Relaxed crystal structures

Nb3NiSi2 (P42/mmc), relaxed in r2SCAN:
{"group": "P4_2/mmc", "cell": {"a": 3.666, "c": 13.631}, "sites": [["Nb", "2a", 0, 0, 0], ["Nb", "4i", 0, 0.5, 0.1728], ["Ni", "2b", 0.5, 0.5, 0], ["Si", "4i", 0, 0.5, 0.3666]]}

Nb3NiSi2 (Pnma), relaxed in r2SCAN:
{"group": "Pnma", "cell": {"a": 10.342, "b": 3.63, "c": 9.764}, "sites": [["Nb", "4c", 0.3756, 0.25, 0.424], ["Nb", "4c", 0.0441, 0.25, 0.3838], ["Nb", "4c", 0.2093, 0.25, 0.7091], ["Ni", "4c", 0.1279, 0.25, 0.1194], ["Si", "4c", 0.4727, 0.25, 0.69], ["Si", "4c", 0.3069, 0.25, -0.0073]]}

Nb3NiSi2 (P21/m), relaxed in r2SCAN:
{"group": "P2_1/m", "cell": {"a": 6.559, "b": 3.534, "c": 7.737, "beta": 88.53}, "sites": [["Nb", "2e", 0.0401, 0.25, 0.672], ["Nb", "2e", 0.518, 0.25, 0.8445], ["Ni", "2e", 0.1399, 0.25, 0.0612], ["Nb", "2e", 0.6445, 0.25, 0.4334], ["Si", "2e", 0.7844, 0.25, 0.1093], ["Si", "2e", 0.2519, 0.25, 0.341]]}

Nb3NiSi2 (Pmc21), relaxed in r2SCAN:
{"group": "Pmc2_1", "cell": {"a": 3.524, "b": 7.644, "c": 6.732}, "sites": [["Ni", "2a", 0, 0.8041, 0.14], ["Nb", "2b", 0.5, 0.6939, 0.8536], ["Nb", "2a", 0, 0.4201, 0.0332], ["Nb", "2b", 0.5, 0.0683, 0.9401], ["Si", "2a", 0, 0.9026, 0.7209], ["Si", "2b", 0.5, 0.6314, 0.2349]]}

Nb3NiSi2 (Pmm2), relaxed in r2SCAN:
{"group": "Pmm2", "cell": {"a": 3.492, "b": 11.539, "c": 6.717}, "sites": [["Ni", "1a", 0, 0, 0.234], ["Ni", "2g", 0, 0.1163, 0.8633], ["Si", "1c", 0.5, 0, -0.0203], ["Nb", "1b", 0, 0.5, 0.7537], ["Nb", "2g", 0, 0.3621, 0.3586], ["Si", "1d", 0.5, 0.5, 0.4888], ["Nb", "1c", 0.5, 0, 0.5802], ["Nb", "2h", 0.5, 0.1927, 0.1949], ["Nb", "1d", 0.5, 0.5, 0.0819], ["Nb", "2h", 0.5, 0.2887, 0.6897], ["Si", "2g", 0, 0.1527, 0.4935], ["Si", "2g", 0, 0.3139, -0.0195]]}

Nb3NiSi2 (Pmc21), relaxed in r2SCAN:
{"group": "Pmc2_1", "cell": {"a": 3.577, "b": 46.3, "c": 6.507}, "sites": [["Ni", "2a", 0, 0.0481, 0.14], ["Si", "2a", 0, 0.0563, 0.7724], ["Nb", "2a", 0, 0.012, 0.5104], ["Ni", "2b", 0.5, 0.0279, 0.8418], ["Si", "2b", 0.5, 0.0197, 0.2094], ["Nb", "2b", 0.5, 0.0639, 0.4715], ["Ni", "2a", 0, 0.104, 0.6392], ["Si", "2a", 0, 0.0957, 0.2724], ["Nb", "2a", 0, 0.1399, 0.0112], ["Ni", "2b", 0.5, 0.124, 0.3433], ["Si", "2b", 0.5, 0.1324, 0.7104], ["Nb", "2b", 0.5, 0.088, 0.9712], ["Ni", "2a", 0, 0.2003, 0.1371], ["Si", "2a", 0, 0.208, 0.779], ["Nb", "2a", 0, 0.1641, 0.5093], ["Ni", "2b", 0.5, 0.1799, 0.8438], ["Si", "2b", 0.5, 0.1718, 0.2087], ["Nb", "2b", 0.5, 0.2162, 0.4785], ["Nb", "2a", 0, 0.2627, 0.652], ["Si", "2a", 0, 0.2471, 0.2544], ["Nb", "2a", 0, 0.3042, 0.0538], ["Nb", "2b", 0.5, 0.2846, 0.3659], ["Si", "2b", 0.5, 0.2989, 0.7616], ["Nb", "2b", 0.5, 0.2442, 0.9642], ["Nb", "2a", 0, 0.375, 0.1509], ["Si", "2a", 0, 0.3896, 0.7556], ["Nb", "2a", 0, 0.333, 0.5525], ["Nb", "2b", 0.5, 0.3532, 0.8663], ["Si", "2b", 0.5, 0.3385, 0.2611], ["Nb", "2b", 0.5, 0.3956, 0.4648], ["Nb", "2a", 0, 0.4437, 0.6504], ["Si", "2a", 0, 0.4293, 0.2551], ["Nb", "2a", 0, 0.486, 0.0523], ["Nb", "2b", 0.5, 0.4657, 0.3665], ["Si", "2b", 0.5, 0.4801, 0.7617], ["Nb", "2b", 0.5, 0.4235, 0.9648]]}

Nb3NiSi2 (P21/m), relaxed in r2SCAN:
{"group": "P2_1/m", "cell": {"a": 10.216, "b": 3.544, "c": 10.101, "beta": 79.74}, "sites": [["Ni", "2e", 0.1066, 0.25, 0.9622], ["Si", "2e", 0.9436, 0.25, 0.1594], ["Nb", "2e", 0.8483, 0.25, 0.8261], ["Ni", "2e", 0.5424, 0.25, 0.9072], ["Si", "2e", 0.3255, 0.25, 0.0499], ["Nb", "2e", 0.6817, 0.25, 0.1372], ["Nb", "2e", 0.0366, 0.25, 0.3884], ["Si", "2e", 0.8076, 0.25, 0.554], ["Nb", "2e", 0.1881, 0.25, 0.6607], ["Nb", "2e", 0.5983, 0.25, 0.4574], ["Si", "2e", 0.4562, 0.25, 0.7096], ["Nb", "2e", 0.3463, 0.25, 0.3072]]}

Nb3NiSi2 (I4/mmm), relaxed in r2SCAN:
{"group": "I4/mmm", "cell": {"a": 3.648, "c": 27.15}, "sites": [["Nb", "4c", 0, 0.5, 0], ["Ni", "4d", 0, 0.5, 0.25], ["Si", "4e", 0, 0, 0.0738], ["Nb", "4e", 0, 0, 0.4011], ["Nb", "4e", 0, 0, 0.169], ["Si", "4e", 0, 0, 0.3026]]}

Nb3NiSi2 (Cmcm), relaxed in r2SCAN:
{"group": "Cmcm", "cell": {"a": 3.553, "b": 9.49, "c": 10.74}, "sites": [["Nb", "4c", 0, 0.1588, 0.25], ["Nb", "8f", 0, 0.1444, 0.5843], ["Ni", "4c", 0, 0.4304, 0.25], ["Si", "8f", 0, 0.4224, 0.5881]]}

NbSi (Cmcm), no spin, relaxed in r2SCAN:
{"group": "Cmcm", "cell": {"a": 3.509, "b": 9.407, "c": 3.718}, "sites": [["Nb", "4c", 0, 0.1419, 0.25], ["Si", "4c", 0, 0.4205, 0.25]]}

Nb3NiSi2 (I4/mcm), relaxed in r2SCAN:
{"group": "I4/mcm", "cell": {"a": 6.178, "c": 37.806}, "sites": [["Nb", "16l", 0.1701, 0.6701, 0.0509], ["Nb", "16l", 0.331, 0.831, 0.1163], ["Nb", "16l", 0.3329, 0.8329, 0.218], ["Ni", "4c", 0, 0, 0], ["Ni", "8f", 0, 0, 0.1658], ["Ni", "4a", 0, 0, 0.25], ["Si", "8f", 0, 0, 0.0839], ["Si", "8h", 0.364, 0.864, 0], ["Si", "16l", 0.1363, 0.6363, 0.167]]}

Nb3NiSi2 (Pnma), relaxed in r2SCAN:
{"group": "Pnma", "cell": {"a": 6.65, "b": 3.493, "c": 15.42}, "sites": [["Nb", "4c", 0.0538, 0.25, 0.2185], ["Nb", "4c", 0.1317, 0.25, 0.6505], ["Nb", "4c", 0.1395, 0.25, 0.4393], ["Ni", "4c", 0.008, 0.25, 0.93], ["Si", "4c", 0.2104, 0.25, 0.0506], ["Si", "4c", 0.2398, 0.25, 0.8177]]}
